Relaxed surfaces of Sr2NaZr5Zn14 (R3m)

Miller indices refer to the conventional cell with roughly a = 4.3 Å, c = 81.5 Å. A slab's termination, or an adsorbate's site, needn't be the most stable one. Unless it was free, the lattice is the bulk crystal's, which may come from another functional.

A (0001) slab (1 Na, 2 Sr, 14 Zn and 5 Zr atoms), relaxed in r2SCAN+rVV10 with the first 14 atoms held:
22
Lattice="4.3457 0 0 -2.1728 3.7635 0 0 0 39.1475" pbc="T T F"
Zn 2.173 1.254 12.671
Zn 0 2.509 12.671
Zr 0 0 14.206
Zn 2.173 1.254 15.758
Zn 0 2.509 15.769
Zr 0 0 17.39
Zn 2.173 1.254 18.701
Zn 0 2.509 18.698
Sr 0 0 21.033
Zn 2.173 1.254 23.363
Zn 0 2.509 23.36
Zr 0 0 24.656
Zn 2.173 1.254 26.269
Zn 0 2.509 26.27
Na 0 0 7.785
Zn 2.173 1.254 9.711
Zn 0 2.509 9.711
Zr 0 0 11.025
Zr 0 0 27.89
Zn 2.173 1.254 29.199
Zn 0 2.509 29.199
Sr 0 0 31.445

A (11-20) slab (5 Na, 10 Sr, 70 Zn and 25 Zr atoms), relaxed in r2SCAN+rVV10:
110
Lattice="7.5269 0 0 2.509 27.1669 0 0 0 24.0913" pbc="T T F"
Sr 7.492 9.897 7.285
Sr 2.502 27.087 7.301
Zn 2.496 2.428 7.604
Zn 4.989 2.423 7.606
Zn 2.484 7.749 7.573
Zn 4.979 7.742 7.574
Zn 5.058 16.506 7.62
Zn 7.547 16.489 7.626
Zn 5.019 19.101 7.607
Zn 7.569 19.089 7.613
Zn 5.015 21.875 7.639
Zn 7.564 21.87 7.638
Zn 5.024 24.558 7.555
Zn 7.541 24.551 7.553
Zn 2.455 5.101 7.661
Zn 5.018 5.094 7.66
Na 2.488 14.144 7.678
Zr 7.504 3.623 7.82
Zr 2.534 17.603 7.788
Zr 2.522 23.374 7.755
Zr 7.497 6.556 7.86
Zr 2.529 20.472 7.876
Sr 3.714 10.208 9.623
Sr 6.266 27.098 9.571
Na 6.341 13.959 9.653
Zn 3.793 15.988 9.808
Zn 8.817 16.004 9.816
Zn 3.764 24.857 9.819
Zn 8.801 24.856 9.819
Zn 1.228 2.18 9.853
Zn 6.256 2.178 9.853
Zr 3.738 3.517 9.914
Zn 1.243 5.097 9.932
Zn 6.228 5.092 9.931
Zr 3.734 6.711 9.934
Zn 1.219 8.027 9.858
Zn 6.242 8.043 9.853
Zn 3.814 18.902 9.919
Zn 8.779 18.906 9.92
Zr 6.292 20.444 9.891
Zn 3.798 22.007 9.924
Zn 8.78 22.002 9.924
Zr 6.286 23.54 9.88
Zr 6.301 17.318 10.004
Zn 2.498 2.12 12.046
Zn 4.984 2.12 12.046
Zr 7.501 3.516 12.046
Zn 2.485 5.1 12.046
Zn 4.986 5.106 12.046
Zr 7.494 6.699 12.046
Zn 2.475 8.146 12.046
Zn 4.985 8.133 12.046
Sr 7.476 10.314 12.046
Na 2.595 13.865 12.046
Zn 5.038 15.831 12.046
Zn 7.578 15.828 12.046
Zr 2.543 17.247 12.046
Zn 5.044 18.958 12.046
Zn 7.548 18.955 12.046
Zr 2.532 20.436 12.046
Zn 5.049 21.973 12.046
Zn 7.532 21.979 12.046
Zr 2.523 23.564 12.046
Zn 5.035 24.926 12.046
Zn 7.531 24.922 12.046
Sr 10.029 27.104 12.046
Zr 6.301 17.318 14.088
Zn 1.228 2.18 14.238
Zn 6.256 2.178 14.239
Zr 3.738 3.517 14.177
Zn 1.243 5.097 14.159
Zn 6.228 5.092 14.16
Zr 3.734 6.711 14.157
Zn 1.219 8.027 14.234
Zn 6.242 8.043 14.238
Zn 3.814 18.902 14.173
Zn 8.779 18.906 14.171
Zr 6.292 20.444 14.201
Zn 3.798 22.007 14.167
Zn 8.78 22.002 14.167
Zr 6.286 23.54 14.211
Zn 3.793 15.988 14.283
Zn 8.817 16.004 14.276
Zn 3.764 24.857 14.273
Zn 8.801 24.856 14.273
Na 6.341 13.959 14.439
Sr 3.714 10.208 14.468
Sr 6.266 27.098 14.52
Zr 7.497 6.556 16.232
Zr 2.529 20.472 16.215
Zr 7.504 3.623 16.272
Zr 2.534 17.603 16.303
Zr 2.522 23.374 16.337
Zn 2.455 5.101 16.43
Zn 5.018 5.094 16.431
Na 2.488 14.144 16.414
Zn 2.496 2.428 16.487
Zn 4.989 2.423 16.485
Zn 2.484 7.749 16.518
Zn 4.979 7.742 16.517
Zn 5.058 16.506 16.471
Zn 7.547 16.489 16.466
Zn 5.019 19.101 16.485
Zn 7.569 19.089 16.479
Zn 5.015 21.875 16.453
Zn 7.564 21.87 16.453
Zn 5.024 24.558 16.536
Zn 7.541 24.551 16.539
Sr 7.492 9.897 16.806
Sr 2.502 27.087 16.791

A (11-26) slab (5 Na, 10 Sr, 70 Zn and 25 Zr atoms), relaxed in r2SCAN+rVV10 with the first 46 atoms held:
110
Lattice="7.5269 0 0 2.509 27.5123 0 0 0 27.7332" pbc="T T F"
Zn 3.763 22.803 11.583
Zn 8.781 22.801 11.583
Na 2.509 11.597 11.991
Sr 6.272 25.106 11.952
Zn 5.018 13.583 12.309
Zn 7.527 13.589 12.31
Zn 3.763 27.407 12.32
Zn 8.781 27.404 12.319
Zr 3.763 1.171 12.524
Zr 2.509 14.884 12.517
Zn 1.254 2.764 12.779
Zn 6.272 2.765 12.779
Zn 5.018 16.505 12.776
Zn 7.527 16.506 12.776
Zr 3.763 4.36 13.034
Zr 2.509 18.021 13.019
Zn 1.254 5.64 13.239
Zn 6.272 5.648 13.24
Zn 5.018 19.565 13.266
Zn 7.527 19.554 13.264
Zr 2.509 21.165 13.522
Sr 3.763 7.877 13.597
Zn 5.018 22.457 13.728
Zn 7.527 22.46 13.729
Na 6.272 11.254 14.137
Sr 2.509 24.763 14.097
Zn 1.254 13.239 14.454
Zn 3.763 13.245 14.455
Zn 5.018 27.061 14.465
Zn 7.527 27.063 14.465
Zr 7.527 0.828 14.669
Zr 6.272 14.541 14.662
Zn 2.509 2.421 14.924
Zn 5.018 2.421 14.924
Zn 3.763 16.163 14.922
Zn 8.781 16.162 14.922
Zr 7.527 4.017 15.179
Zr 6.272 17.678 15.164
Zn 2.509 5.305 15.386
Zn 5.018 5.296 15.384
Zn 3.763 19.211 15.409
Zn 8.781 19.222 15.411
Sr 7.527 7.534 15.742
Zr 6.272 20.822 15.667
Zn 3.763 22.117 15.874
Zn 8.781 22.114 15.874
Na 2.499 12.838 7.473
Zn 5.015 14.881 7.99
Zn 7.527 14.879 7.991
Zr 2.508 15.984 8.335
Zn 4.998 17.467 8.44
Zn 7.545 17.468 8.439
Zr 2.508 18.776 8.924
Zn 4.995 20.213 8.934
Zn 7.55 20.215 8.934
Zr 2.511 21.687 9.302
Zn 5.011 22.933 9.323
Zn 7.536 22.93 9.322
Sr 2.508 25.461 9.509
Na 6.254 12.163 9.766
Zn 2.51 0.392 10.13
Zn 5.02 0.394 10.13
Zn 8.785 14.048 10.093
Zn 3.755 14.059 10.094
Zr 6.271 15.336 10.449
Zr 7.529 1.603 10.478
Zn 2.48 3.098 10.564
Zn 5.049 3.093 10.563
Zn 3.787 16.88 10.68
Zn 8.757 16.88 10.68
Zn 2.506 5.782 10.944
Zn 5.016 5.767 10.936
Zr 6.273 18.402 10.915
Zr 7.527 4.532 10.977
Sr 7.513 7.967 11.094
Zn 3.776 19.939 11.192
Zn 8.768 19.944 11.192
Zr 6.271 21.469 11.374
Na 2.598 11.036 16.37
Sr 6.272 24.352 16.494
Zn 3.758 26.654 16.607
Zn 8.786 26.654 16.607
Zn 7.547 13.229 16.737
Zr 3.764 0.49 16.804
Zn 5.011 13.271 16.765
Zr 2.508 14.457 16.759
Zn 1.264 2.039 17.002
Zn 6.262 2.04 17.002
Zn 4.987 15.941 17.164
Zn 7.548 15.924 17.156
Zr 2.502 17.384 17.216
Zr 3.762 3.614 17.291
Zn 1.252 4.93 17.562
Zn 6.272 4.94 17.566
Zn 4.993 18.795 17.602
Zn 7.546 18.801 17.602
Zr 2.51 20.329 17.704
Sr 3.752 6.973 18.094
Zn 5.006 21.49 18.085
Zn 7.54 21.492 18.085
Sr 2.508 23.966 18.722
Zr 7.525 0.218 18.856
Zn 5.023 26.49 18.851
Zn 7.52 26.489 18.851
Zn 2.473 1.652 19.249
Zn 5.051 1.653 19.25
Zr 7.526 3.133 19.285
Zn 2.516 4.252 19.774
Zn 5.012 4.259 19.772
Sr 7.534 6.203 20.474

A (11-23) slab (5 Na, 10 Sr, 70 Zn and 25 Zr atoms), relaxed in r2SCAN+rVV10 with the first 41 atoms held:
110
Lattice="7.5269 0 0 -1.2545 27.2537 0 0 0 25.957" pbc="T T F"
Zn 2.509 1.623 11.114
Zn 5.018 1.626 11.115
Zr 0 2.914 11.218
Zn 2.509 4.523 11.346
Zn 5.018 4.523 11.346
Zr 0 6.134 11.475
Zn 2.509 7.434 11.579
Zn 5.018 7.426 11.579
Sr 0 9.684 11.759
Na 2.509 13.093 12.032
Zn 0 15.103 12.193
Zn 5.018 15.097 12.192
Zr 2.509 16.411 12.297
Zn 0 18.049 12.428
Zn 5.018 18.048 12.428
Zr 2.509 19.578 12.551
Zn 0 21.125 12.674
Zn 5.018 21.137 12.675
Zr 2.509 22.752 12.804
Zn 0 24.059 12.909
Zn 5.018 24.056 12.909
Sr 2.509 26.384 13.095
Zn 6.272 1.45 13.28
Zn 1.254 1.452 13.281
Zr 3.763 2.741 13.384
Zn 1.254 4.349 13.512
Zn 6.272 4.35 13.512
Zr 3.763 5.961 13.641
Zn 1.254 7.252 13.744
Zn 6.272 7.261 13.745
Sr 3.763 9.511 13.925
Na 6.272 12.92 14.198
Zn 1.254 14.924 14.358
Zn 3.763 14.93 14.359
Zr 6.272 16.238 14.463
Zn 1.254 17.875 14.594
Zn 3.763 17.875 14.594
Zr 6.272 19.405 14.716
Zn 1.254 20.964 14.841
Zn 3.763 20.952 14.84
Zr 6.272 22.579 14.97
Na 2.467 13.848 7.583
Zn 5.011 16.023 7.802
Zn -0.012 16.057 7.793
Zr 2.506 17.157 8.045
Zn 5 18.647 8.033
Zn 0.022 18.665 8.032
Zn 0.025 21.429 8.302
Zn 4.998 21.433 8.301
Zr 2.513 19.999 8.412
Zn 0.004 24.142 8.446
Zn 5.014 24.15 8.45
Sr 2.509 26.72 8.425
Zr 2.511 22.925 8.538
Zn 1.256 1.966 8.878
Zn 6.273 1.965 8.877
Zr 3.766 3.184 9.146
Zn 1.286 4.676 9.112
Zn 6.243 4.682 9.111
Sr 3.743 9.568 9.248
Zn 1.252 7.366 9.273
Zn 6.27 7.384 9.281
Zr 3.764 6.145 9.409
Na 6.226 13.415 9.761
Zn 1.248 15.393 9.96
Zn 3.75 15.387 9.958
Zr 6.265 16.694 10.204
Zn 1.231 18.252 10.308
Zn 3.785 18.25 10.309
Zr 6.271 19.791 10.423
Zn 1.242 21.349 10.576
Zn 3.777 21.348 10.576
Zr 6.273 22.89 10.648
Zn 1.264 24.241 10.708
Zn 3.754 24.241 10.709
Sr 6.272 26.552 10.699
Zn 1.267 23.869 15.125
Zn 3.751 23.868 15.125
Zn 2.515 1.216 15.45
Zn 5.013 1.215 15.45
Zr -0.001 2.576 15.538
Sr 6.273 26.163 15.489
Zn 2.499 4.143 15.616
Zn 5.026 4.142 15.617
Zr -0.003 5.73 15.779
Zn 2.506 7.048 15.94
Zn 5.013 7.053 15.941
Sr 0 9.174 16.306
Na 2.579 12.856 16.426
Zn 0.019 15.1 16.633
Zr 2.508 16.317 16.559
Zn 5.009 15.133 16.653
Zn 0.022 17.813 16.842
Zn 4.989 17.826 16.847
Zr 2.504 19.265 16.781
Zn 0.018 20.699 17.062
Zn 4.995 20.694 17.064
Zr 2.509 22.218 17.071
Zn 0.01 23.411 17.345
Zn 5.01 23.407 17.346
Zr 3.765 2.472 17.604
Zn 1.251 1.231 17.697
Zn 6.28 1.234 17.699
Zr 3.759 5.41 17.821
Sr 2.51 25.95 17.767
Zn 1.288 3.929 17.885
Zn 6.237 3.939 17.887
Zn 1.241 6.571 18.2
Zn 6.268 6.59 18.194
Sr 3.729 8.667 18.639

A (11-29) slab (5 Na, 10 Sr, 70 Zn and 25 Zr atoms), relaxed in r2SCAN+rVV10 with the first 60 atoms held:
110
Lattice="7.5269 0 0 -1.2545 27.938 0 0 0 29.3922" pbc="T T F"
Na 2.509 9.393 11.926
Zn 1.254 0.525 12.033
Zn 6.272 0.526 12.033
Zr 6.272 19.322 12.074
Zr 3.763 2.097 12.41
Zn 5.018 11.348 12.395
Zn 0 11.354 12.396
Zn 1.254 20.594 12.379
Zn 3.763 20.597 12.38
Zn 1.254 3.357 12.712
Zn 6.272 3.365 12.714
Zr 2.509 12.63 12.702
Sr 6.272 22.864 12.924
Zn 0 14.227 13.086
Zn 5.018 14.226 13.085
Sr 3.763 5.561 13.241
Zr 2.509 15.719 13.444
Zn 1.254 25.127 13.467
Zn 3.763 25.13 13.467
Zn 0 17.228 13.806
Zn 5.018 17.239 13.808
Zr 6.272 26.387 13.769
Na 6.272 8.886 14.039
Zn 2.509 0.019 14.146
Zn 5.018 0.018 14.145
Zr 2.509 18.815 14.187
Zr 0 1.59 14.523
Zn 1.254 10.841 14.508
Zn 3.763 10.847 14.509
Zn 0 20.09 14.493
Zn 5.018 20.087 14.492
Zn 5.018 2.85 14.825
Zn 2.509 2.858 14.827
Zr 6.272 12.123 14.815
Sr 2.509 22.358 15.037
Zn 1.254 13.719 15.198
Zn 3.763 13.72 15.199
Sr 0 5.054 15.354
Zr 6.272 15.212 15.557
Zn 0 24.623 15.58
Zn 5.018 24.62 15.58
Zn 1.254 16.732 15.921
Zn 3.763 16.721 15.919
Zr 2.509 25.88 15.882
Na 2.509 8.379 16.151
Zr 6.272 18.308 16.299
Zn 0 27.449 16.258
Zn 5.018 27.45 16.258
Zr 3.763 1.083 16.635
Zn 0 10.34 16.622
Zn 5.018 10.334 16.621
Zn 1.254 19.58 16.605
Zn 3.763 19.583 16.605
Zn 1.254 2.343 16.938
Zn 6.272 2.352 16.94
Zr 2.509 11.616 16.928
Sr 6.272 21.851 17.149
Zn 0 13.213 17.311
Zn 5.018 13.212 17.311
Sr 3.763 4.547 17.466
Na 2.509 11.083 7.427
Zn 0.005 12.99 8.181
Zn 5.014 12.989 8.182
Zr 2.51 14.066 8.615
Zn 0.016 15.532 8.842
Zn 5.001 15.532 8.841
Zr 2.508 16.798 9.418
Zn 0.022 18.231 9.545
Zn 4.996 18.231 9.545
Na 6.266 10.187 9.701
Zr 2.509 19.667 10.024
Zn 0.011 20.911 10.132
Zn 5.007 20.912 10.132
Zn 1.261 11.995 10.218
Zn 3.756 11.994 10.217
Sr 2.508 23.428 10.515
Zr 6.273 13.245 10.67
Zn 1.23 14.77 11.024
Zn 3.788 14.774 11.024
Zn 0.01 25.82 11.327
Zn 5.007 25.82 11.326
Zr 6.272 16.269 11.385
Zn 1.24 17.783 11.771
Zn 3.778 17.779 11.771
Zr 2.509 27.018 11.774
Zr 2.509 14.69 17.557
Zn 1.263 24.058 17.682
Zn 3.755 24.057 17.682
Zr 6.273 25.391 17.982
Zn 0.032 16.117 18.066
Zn 4.987 16.12 18.066
Zr 2.511 17.639 18.292
Zn 1.246 26.905 18.302
Zn 3.772 26.902 18.302
Zr 0 0.512 18.715
Zn 0.016 18.802 18.744
Zn 5.003 18.806 18.743
Zn 2.514 1.808 19.086
Zn 5.016 1.814 19.088
Sr 2.508 21.213 19.539
Sr 0.009 3.756 19.8
Zn -0.008 23.696 19.875
Zn 5.025 23.695 19.875
Zr 2.509 24.939 20.02
Zn 0.035 26.338 20.511
Zn 4.985 26.338 20.511
Zr 2.512 27.812 20.661
Zn 1.251 0.944 21.242
Zn 6.28 0.946 21.241
Sr 3.765 2.822 22.097

A (11-26) slab (5 Na, 10 Sr, 70 Zn and 25 Zr atoms), relaxed in r2SCAN+rVV10 with the first 40 atoms held:
110
Lattice="7.5269 0 0 2.509 27.5123 0 0 0 25.7595" pbc="T T F"
Zr 3.763 6.419 10.928
Zr 2.509 20.081 10.913
Zn 1.254 7.699 11.133
Zn 6.272 7.708 11.134
Zn 5.018 21.624 11.16
Zn 7.527 21.613 11.158
Zr 2.509 23.224 11.416
Sr 3.763 9.937 11.491
Zn 5.018 24.517 11.622
Zn 7.527 24.519 11.623
Na 6.272 13.313 12.031
Sr 2.509 26.822 11.991
Zn 3.763 15.305 12.349
Zn 8.781 15.299 12.348
Zn 2.509 1.608 12.359
Zn 5.018 1.61 12.359
Zr 7.527 2.887 12.563
Zr 6.272 16.6 12.556
Zn 2.509 4.481 12.818
Zn 5.018 4.48 12.818
Zn 3.763 18.222 12.816
Zn 8.781 18.221 12.816
Zr 7.527 6.076 13.074
Zr 6.272 19.738 13.058
Zn 2.509 7.364 13.28
Zn 5.018 7.356 13.278
Zn 3.763 21.27 13.303
Zn 8.781 21.281 13.305
Sr 7.527 9.593 13.636
Zr 6.272 22.881 13.561
Zn 3.763 24.176 13.768
Zn 8.781 24.173 13.768
Sr 6.272 26.479 14.137
Na 2.509 12.97 14.176
Zn 1.254 1.267 14.505
Zn 6.272 1.264 14.504
Zn 5.018 14.956 14.494
Zn 7.527 14.961 14.495
Zr 3.763 2.544 14.709
Zr 2.509 16.257 14.702
Na 6.231 14.422 7.649
Sr 7.527 0.019 7.654
Zn 2.513 2.474 8.015
Zn 5.016 2.478 8.016
Zn 3.751 16.602 8.022
Zn 8.77 16.561 8.029
Zr 7.53 3.666 8.397
Zr 6.27 17.684 8.374
Zn 3.787 19.186 8.446
Zn 8.761 19.164 8.445
Zn 2.477 5.158 8.479
Zn 5.054 5.152 8.479
Zn 2.505 7.833 8.834
Zn 5.017 7.816 8.824
Zr 7.528 6.574 8.897
Zr 6.276 20.51 8.886
Sr 7.507 10.003 8.976
Zn 3.78 22.008 8.989
Zn 8.77 22.018 8.991
Zn 3.769 24.836 9.345
Zn 8.775 24.841 9.348
Zr 6.274 23.493 9.35
Sr 6.271 27.17 9.66
Na 2.458 13.805 9.802
Zn 5.01 15.773 10.141
Zn 7.512 15.768 10.139
Zn 1.256 1.94 10.203
Zn 6.271 1.94 10.202
Zr 3.763 3.267 10.425
Zr 2.501 17.042 10.478
Zn 1.267 4.807 10.73
Zn 6.262 4.806 10.729
Zn 4.998 18.615 10.706
Zn 7.545 18.614 10.706
Zn 1.265 4.116 14.903
Zn 6.26 4.118 14.903
Zn 4.991 17.865 14.888
Zn 7.551 17.864 14.888
Zr 3.761 5.68 15.192
Zr 2.508 19.386 15.172
Zn 4.995 20.917 15.394
Zn 7.547 20.918 15.393
Zn 1.251 6.99 15.452
Zn 6.269 6.985 15.45
Zr 2.509 22.484 15.651
Sr 3.764 9.074 15.987
Zn 5.035 23.755 15.976
Zn 7.51 23.754 15.975
Na 6.339 12.735 16.387
Sr 2.509 26.036 16.587
Zn 2.508 1.06 16.736
Zn 5.023 1.055 16.733
Zr 7.528 2.32 16.783
Zn 3.781 14.95 16.772
Zn 8.773 14.979 16.793
Zr 6.271 16.183 16.763
Zn 5.047 3.742 17.154
Zn 2.477 3.752 17.157
Zr 7.522 5.213 17.194
Zn 3.781 17.619 17.161
Zn 8.761 17.628 17.164
Zr 6.272 19.036 17.158
Zn 3.787 20.347 17.644
Zn 8.758 20.351 17.641
Zn 5.004 6.347 17.672
Zn 2.505 6.366 17.668
Zr 6.271 21.851 17.718
Zn 3.757 22.907 18.074
Zn 8.788 22.907 18.074
Sr 7.492 8.392 18.275

A (11-23) slab (5 Na, 10 Sr, 70 Zn and 25 Zr atoms), relaxed in r2SCAN+rVV10 with the first 41 atoms held:
110
Lattice="7.5269 0 0 -1.2545 27.2537 0 0 0 26.0693" pbc="T T F"
Zr 0 3.261 11.057
Zn 2.509 4.87 11.186
Zn 5.018 4.869 11.186
Zr 0 6.48 11.315
Zn 2.509 7.781 11.419
Zn 5.018 7.772 11.418
Sr 0 10.031 11.599
Na 2.509 13.439 11.872
Zn 0 15.45 12.032
Zn 5.018 15.444 12.032
Zr 2.509 16.758 12.137
Zn 0 18.395 12.268
Zn 5.018 18.394 12.268
Zr 2.509 19.925 12.39
Zn 0 21.472 12.514
Zn 5.018 21.483 12.515
Zr 2.509 23.098 12.644
Zn 0 24.406 12.749
Zn 5.018 24.403 12.748
Sr 2.509 26.73 12.935
Zn 1.254 1.799 13.12
Zn 6.272 1.796 13.12
Zr 3.763 3.088 13.223
Zn 1.254 4.696 13.352
Zn 6.272 4.696 13.352
Zr 3.763 6.307 13.481
Zn 1.254 7.599 13.584
Zn 6.272 7.608 13.585
Sr 3.763 9.858 13.765
Na 6.272 13.266 14.037
Zn 1.254 15.271 14.198
Zn 3.763 15.277 14.198
Zr 6.272 16.585 14.303
Zn 1.254 18.221 14.434
Zn 3.763 18.222 14.434
Zr 6.272 19.752 14.556
Zn 1.254 21.31 14.681
Zn 3.763 21.298 14.68
Zr 6.272 22.925 14.81
Zn 1.254 24.23 14.914
Zn 3.763 24.232 14.915
Zn 5.026 16.443 7.645
Zn -0.022 16.481 7.635
Zn 0.032 19.041 7.849
Zr 2.509 17.496 7.909
Zn 4.995 19.019 7.854
Zn 0.024 21.781 8.141
Zn 5.003 21.782 8.141
Zr 2.516 20.361 8.257
Zn 0.005 24.481 8.288
Zn 5.016 24.487 8.29
Sr 2.51 27.061 8.258
Zr 2.512 23.265 8.377
Zn 1.256 2.323 8.711
Zn 6.278 2.319 8.711
Zr 3.768 3.533 8.983
Zn 1.289 5.028 8.952
Zn 6.244 5.039 8.954
Zn 1.249 7.72 9.114
Zn 6.268 7.752 9.126
Sr 3.729 9.911 9.082
Zr 3.765 6.502 9.249
Na 6.255 13.786 9.564
Zn 1.262 15.736 9.781
Zn 3.746 15.731 9.785
Zr 6.269 17.024 10.058
Zn 1.233 18.6 10.146
Zn 3.785 18.595 10.148
Zr 6.272 20.131 10.254
Zn 1.241 21.693 10.416
Zn 3.78 21.694 10.416
Zr 6.273 23.235 10.49
Zn 1.264 24.587 10.545
Zn 3.755 24.588 10.545
Sr 6.273 26.896 10.535
Zn 2.518 1.936 10.925
Zn 5.011 1.938 10.927
Zn 2.515 1.564 15.291
Zn 5.012 1.567 15.29
Sr 6.273 26.518 15.32
Zr -0.001 2.927 15.373
Zn 2.499 4.492 15.457
Zn 5.027 4.497 15.458
Zr 0.002 6.08 15.619
Zn 2.51 7.418 15.783
Zn 5.016 7.392 15.778
Sr -0.019 9.538 16.174
Na 2.528 13.182 16.375
Zr 2.493 16.584 16.377
Zn 0.003 15.261 16.455
Zn 5 15.344 16.486
Zn 0.014 18.093 16.644
Zr 2.498 19.595 16.626
Zn 4.979 18.108 16.655
Zn 4.989 21.038 16.899
Zn 0.02 21.055 16.899
Zr 2.51 22.581 16.879
Zn 0.017 23.782 17.162
Zn 5.005 23.777 17.161
Zr 3.763 2.827 17.442
Zn 1.248 1.588 17.536
Zn 6.278 1.587 17.537
Sr 2.509 26.305 17.594
Zn 1.289 4.287 17.725
Zn 6.238 4.287 17.724
Zr 3.762 5.766 17.663
Zn 1.251 6.941 18.032
Zn 6.278 6.932 18.038
Na 6.161 13.17 18.177
Sr 3.776 9.065 18.474

A (10-11) slab (3 Na, 6 Sr, 42 Zn and 15 Zr atoms), relaxed in r2SCAN+rVV10 with the first 24 atoms held:
66
Lattice="4.3457 0 0 -2.1728 27.1959 0 0 0 26.3233" pbc="T T F"
Zn 0 15.94 11.104
Zn 0 8.251 11.459
Zn 0 5.342 11.594
Zn 0 2.439 11.728
Zn 2.173 24.978 11.943
Zn 2.173 22.038 12.079
Zn 2.173 18.955 12.221
Zn 2.173 16.004 12.357
Sr 2.173 10.573 12.608
Zr 2.173 7.015 12.772
Zr 2.173 3.788 12.921
Sr 2.173 0.17 13.088
Zr 0 23.726 13.257
Zr 0 20.546 13.403
Zr 0 17.372 13.55
Na 0 14.047 13.703
Zn 0 8.376 13.965
Zn 0 5.459 14.1
Zn 0 2.552 14.234
Zn 2.173 25.091 14.449
Zn 2.173 22.165 14.584
Zn 2.173 19.07 14.727
Zn 2.173 16.113 14.864
Zn 2.173 8.425 15.219
Zn 2.173 7.703 7.56
Zn 2.173 5.11 7.83
Zn 2.173 2.488 7.855
Zn 0 24.404 8.077
Zn 0 21.757 8.317
Zn 0 16.254 8.505
Zn 0 18.933 8.451
Sr 0 10.145 8.667
Zr 0 6.721 9.012
Sr 2.173 27.129 9.032
Zr 0 3.641 9.176
Zr 2.173 23.443 9.542
Zr 2.173 20.394 9.623
Na 2.173 13.956 9.848
Zr 2.173 17.36 9.877
Zn 2.173 8.162 10.193
Zn 2.173 5.266 10.39
Zn 2.173 2.328 10.474
Zn 0 24.923 10.675
Zn 0 21.984 10.881
Zn 0 18.934 11.022
Zn 2.173 5.506 15.303
Zn 2.173 2.568 15.493
Zn 0 25.162 15.715
Zn 0 22.218 15.781
Zn 0 19.167 15.925
Zn 0 16.21 16.127
Zr 0 7.084 16.532
Sr 0 10.542 16.595
Zr 0 3.999 16.66
Zr 2.173 23.796 16.982
Sr 0 0.318 17.15
Zr 2.173 17.722 17.216
Zr 2.173 20.756 17.176
Na 2.173 14.401 17.541
Zn 2.173 5.591 17.863
Zn 2.173 8.195 17.889
Zn 2.173 2.977 18.085
Zn 0 24.892 18.349
Zn 0 22.233 18.357
Zn 0 19.425 18.489
Zn 0 16.763 18.689

A (01-12) slab (3 Na, 6 Sr, 42 Zn and 15 Zr atoms), relaxed in r2SCAN+rVV10 with the first 28 atoms held:
66
Lattice="4.3457 0 0 0 27.2826 0 0 0 27.1842" pbc="T T F"
Zn 2.173 15.434 11.448
Zn 0 1.852 11.453
Zn 0 4.749 11.721
Zn 2.173 18.376 11.719
Zn 0 7.657 11.989
Zn 2.173 21.449 12.003
Zn 2.173 24.38 12.274
Na 0 13.31 12.511
Zn 2.173 1.739 12.702
Zr 0 16.625 12.817
Zn 2.173 4.633 12.97
Zr 0 19.788 13.11
Zn 2.173 7.533 13.238
Zr 0 22.958 13.402
Sr 0 26.586 13.737
Zn 2.173 15.197 13.945
Zr 0 2.911 14.071
Zn 2.173 18.144 14.217
Zr 0 6.127 14.368
Zn 2.173 21.23 14.502
Sr 0 9.674 14.695
Zn 2.173 24.146 14.772
Zn 2.173 1.506 15.201
Zn 0 15.087 15.195
Zn 2.173 4.403 15.468
Zn 0 18.03 15.467
Zn 2.173 7.311 15.737
Zn 0 21.103 15.751
Zn 0 16.291 7.649
Zn 0 18.916 7.976
Zn 0 21.701 8.238
Zn 0 24.357 8.369
Na 2.173 13.928 8.557
Zn 0 2.34 8.87
Zn 0 4.949 9.182
Zr 2.173 17.151 9.178
Zn 0 7.551 9.303
Zr 2.173 20.177 9.349
Zr 2.173 23.2 9.684
Sr 2.173 26.929 9.696
Zn 0 15.569 10.183
Zr 2.173 3.303 10.33
Zn 0 18.538 10.529
Zr 2.173 6.378 10.607
Sr 2.173 9.835 10.707
Zn 0 21.576 10.813
Zn 0 24.504 11.014
Zn 0 24.028 16.038
Zn 0 1.343 16.448
Na 2.173 13.064 16.542
Zr 2.173 16.439 16.494
Zn 0 4.269 16.666
Zr 2.173 19.459 16.894
Zn 0 7.148 16.994
Zr 2.173 22.504 17.113
Zr 2.173 2.593 17.807
Zn 0 15.296 17.83
Sr 2.173 26.167 17.777
Zn 0 17.956 18.023
Zr 2.173 5.661 18.113
Zn 0 20.759 18.284
Sr 2.173 9.051 18.588
Zn 0 23.397 18.619
Zn 0 1.385 19.076
Zn 0 4 19.218
Zn 0 6.579 19.608

A (10-14) slab (3 Na, 6 Sr, 42 Zn and 15 Zr atoms), relaxed in r2SCAN+rVV10 with the first 31 atoms held:
66
Lattice="4.3457 0 0 0 27.6265 0 0 0 28.8055" pbc="T T F"
Zn 2.173 4.917 11.93
Zn 0 24.871 12.071
Sr 0 10.237 12.223
Zr 2.173 17.101 12.231
Zn 2.173 2.059 12.458
Zn 0 21.991 12.603
Na 2.173 13.828 12.835
Zr 0 6.735 12.87
Zn 0 18.944 13.166
Zn 2.173 25.102 13.304
Zr 0 3.559 13.456
Zn 0 16.033 13.704
Zn 2.173 22.207 13.839
Zn 2.173 8.245 13.866
Sr 0 27.623 14.115
Zn 2.173 5.373 14.397
Zn 2.173 19.172 14.4
Zr 0 24.04 14.776
Zn 2.173 2.512 14.925
Zn 2.173 16.267 14.936
Zn 0 8.465 15.102
Zr 0 20.909 15.355
Zn 0 5.601 15.631
Zn 2.173 25.555 15.772
Sr 2.173 10.921 15.924
Zr 0 17.785 15.932
Zn 0 2.743 16.159
Zn 2.173 22.674 16.304
Na 0 14.511 16.536
Zr 2.173 7.418 16.571
Zn 2.173 19.627 16.867
Zn 0 6.668 7.589
Zn 0 4.148 8.225
Sr 2.173 9.188 8.338
Zn 0 1.565 8.623
Zr 2.173 5.914 9.175
Zn 0 23.99 9.558
Zr 2.173 2.895 9.764
Zn 0 7.518 10.141
Zn 0 21.38 10.137
Sr 2.173 26.833 10.141
Zn 0 4.669 10.75
Zn 0 18.517 10.676
Zn 0 15.77 11.091
Zr 2.173 23.234 11.133
Zn 0 1.773 11.235
Zn 2.173 7.788 11.36
Zr 2.173 20.186 11.625
Zn 0 25.804 17.013
Zr 2.173 4.335 17.134
Zn 2.173 16.69 17.454
Zn 0 22.901 17.478
Zn 0 8.751 17.731
Zn 0 19.89 18.038
Sr 2.173 0.725 18.095
Zn 0 6.119 18.109
Zr 2.173 24.623 18.458
Zn 0 3.519 18.67
Zn 0 16.986 18.672
Zr 2.173 21.641 19.057
Zr 2.173 18.649 19.525
Zn 0 25.906 19.649
Zn 0 23.262 20.031
Na 2.173 15.583 20.531
Zn 0 20.521 20.547
Zn 0 17.95 21.134
